Relaxed point defects in V2C (Pbcn)

Each is one defect in a periodic cell, named by the atoms that it adds and removes. Nearby atoms may have rearranged, and its site needn't be the most stable one. Unless it was free, the lattice is the bulk crystal's, which may come from another functional.

Al in place of one V atom (AlC32V63), relaxed in LDA:
96
Lattice="8.9371 -5.6326 0 17.8741 0 0 -8.9371 11.2651 9.8887" pbc="T T T"
Al 10 -4.97 0.371
V 14.51 -4.963 0.379
V 18.967 -4.969 0.38
V 23.426 -4.974 0.376
V 5.613 -2.155 0.381
V 10.073 -2.161 0.376
V 14.532 -2.153 0.378
V 19.032 -2.138 0.389
C 8.921 -3.505 1.242
C 13.402 -3.535 1.229
C 17.88 -3.525 1.235
C 22.347 -3.537 1.238
C 6.703 -0.709 1.233
C 11.169 -0.721 1.233
C 15.627 -0.714 1.242
C 20.133 -0.723 1.252
V 12.254 -2.169 2.091
V 21.215 -2.174 2.106
V 7.776 -2.133 2.123
V 16.74 -2.147 2.093
V 3.377 0.653 2.095
V 7.847 0.668 2.094
V 12.312 0.655 2.094
V 16.773 0.669 2.092
V 10.028 -0.666 2.849
V 18.961 -0.658 2.838
V 5.605 2.146 2.846
V 10.087 2.154 2.846
V 5.565 -0.665 2.851
V 14.498 -0.67 2.85
V 1.118 2.15 2.854
V 14.549 2.149 2.853
C 2.229 0.715 3.705
C 6.705 0.715 3.707
C 11.17 0.708 3.706
C 15.642 0.708 3.707
C -0.003 3.534 3.719
C 4.465 3.523 3.704
C 8.945 3.531 3.707
C 13.411 3.529 3.713
V 12.268 2.147 4.566
V 3.325 2.151 4.57
V 7.801 2.153 4.564
V 16.729 2.152 4.576
V -1.091 4.977 4.575
V 3.368 4.957 4.559
V 7.844 4.965 4.57
V 12.315 4.971 4.569
V 5.564 0.668 5.321
V 10.035 0.663 5.324
V 14.501 0.662 5.32
V 18.969 0.662 5.325
V 1.141 3.479 5.327
V 5.608 3.481 5.321
V 10.08 3.48 5.319
V 14.552 3.481 5.323
C 4.468 2.103 6.179
C 8.942 2.105 6.179
C 13.414 2.106 6.178
C 17.877 2.104 6.185
C 2.235 4.915 6.18
C 6.702 4.916 6.182
C 11.171 4.921 6.182
C 15.638 4.925 6.182
V 3.327 3.48 7.043
V 7.797 3.479 7.04
V 12.265 3.481 7.032
V 16.738 3.49 7.04
V -1.094 6.304 7.04
V 3.398 6.287 7.013
V 7.844 6.297 7.035
V 12.31 6.299 7.04
V 1.12 4.983 7.806
V 5.562 4.97 7.798
V 10.028 4.97 7.797
V 14.49 4.976 7.79
V -3.33 7.787 7.794
V 1.153 7.791 7.791
V 5.613 7.791 7.795
V 10.078 7.791 7.802
C 2.261 6.355 8.636
C 4.466 9.169 8.648
C 11.168 6.347 8.654
C -2.244 6.351 8.651
C 6.707 6.35 8.65
C -4.468 9.16 8.655
C 0 9.159 8.652
C 8.948 9.176 8.657
V -1.143 7.783 9.517
V 3.336 7.778 9.485
V 7.807 7.789 9.507
V 12.26 7.786 9.517
V -5.546 10.602 9.514
V -1.093 10.604 9.508
V 3.372 10.603 9.51
V 7.772 10.559 9.489

Al in place of one C atom (AlC31V64), relaxed in LDA:
96
Lattice="8.9371 -5.6326 0 17.8741 0 0 -8.9371 11.2651 9.8887" pbc="T T T"
V 10.314 -1.989 0.089
V 10.092 -5.112 0.282
V 14.495 -4.96 0.369
V 23.432 -4.976 0.375
V 18.986 -4.925 0.355
V 5.616 -2.158 0.392
V 14.558 -2.169 0.373
V 19.014 -2.164 0.38
C 13.404 -3.534 1.239
C 17.874 -3.533 1.236
C 22.344 -3.534 1.233
Al 8.937 -3.373 1.236
C 6.672 -0.667 1.239
C 11.202 -0.667 1.233
C 15.611 -0.737 1.229
C 20.137 -0.737 1.243
V 12.258 -2.158 2.08
V 16.734 -2.164 2.093
V 21.191 -2.169 2.099
V 3.379 0.657 2.097
V 7.825 0.707 2.117
V 12.316 0.673 2.103
V 16.72 0.521 2.19
V 7.56 -1.989 2.383
V 9.996 -0.672 2.805
V 18.949 -0.643 2.837
V 5.606 2.157 2.85
V 14.476 -0.682 2.861
V 5.525 -0.641 2.862
V 14.516 2.13 2.862
V 10.077 2.151 2.85
V 1.313 2.257 3.102
C 6.681 0.728 3.727
C 11.153 0.691 3.692
C 20.138 0.666 3.732
C 4.458 3.517 3.703
C 8.949 3.536 3.701
C 13.393 3.511 3.707
C 15.603 0.702 3.752
C -0.005 3.57 3.794
V 3.337 2.142 4.575
V 12.256 2.129 4.572
V 16.754 2.122 4.593
V 7.795 2.164 4.552
V 3.352 4.945 4.551
V 7.841 4.946 4.589
V 12.326 4.947 4.584
V -1.094 5.007 4.606
V 14.48 0.644 5.339
V 18.968 0.649 5.342
V 5.561 0.659 5.338
V 10.036 0.659 5.309
V 5.604 3.477 5.323
V 10.089 3.464 5.311
V 14.562 3.463 5.303
V 1.114 3.496 5.396
C 4.469 2.098 6.18
C 8.94 2.085 6.15
C 13.406 2.111 6.18
C 17.871 2.085 6.211
C 2.249 4.921 6.174
C 6.688 4.921 6.186
C 11.185 4.901 6.172
C 15.627 4.901 6.188
V 3.333 3.477 7.038
V 7.823 3.496 6.965
V -1.094 6.282 7.018
V 3.394 6.277 7.022
V 12.313 6.292 7.022
V 12.249 3.463 7.058
V 16.723 3.464 7.05
V 7.838 6.291 7.052
V 1.096 4.946 7.772
V 5.586 4.945 7.81
V 14.485 4.947 7.776
V 10.032 5.007 7.755
V -3.337 7.775 7.786
V 1.12 7.755 7.768
V 5.618 7.762 7.788
V 10.08 7.797 7.809
C 2.272 6.335 8.609
C 15.611 6.298 8.629
C 11.193 6.361 8.634
C 0.005 9.203 8.567
C 6.721 6.324 8.669
C -4.458 9.149 8.658
C 4.481 9.144 8.654
C 8.925 9.168 8.66
V -1.313 7.89 9.259
V 3.358 7.762 9.499
V 7.797 7.783 9.511
V 12.268 7.789 9.511
V -5.539 10.583 9.5
V 3.412 10.624 9.499
V 7.863 10.622 9.524
V -1.059 10.593 9.556
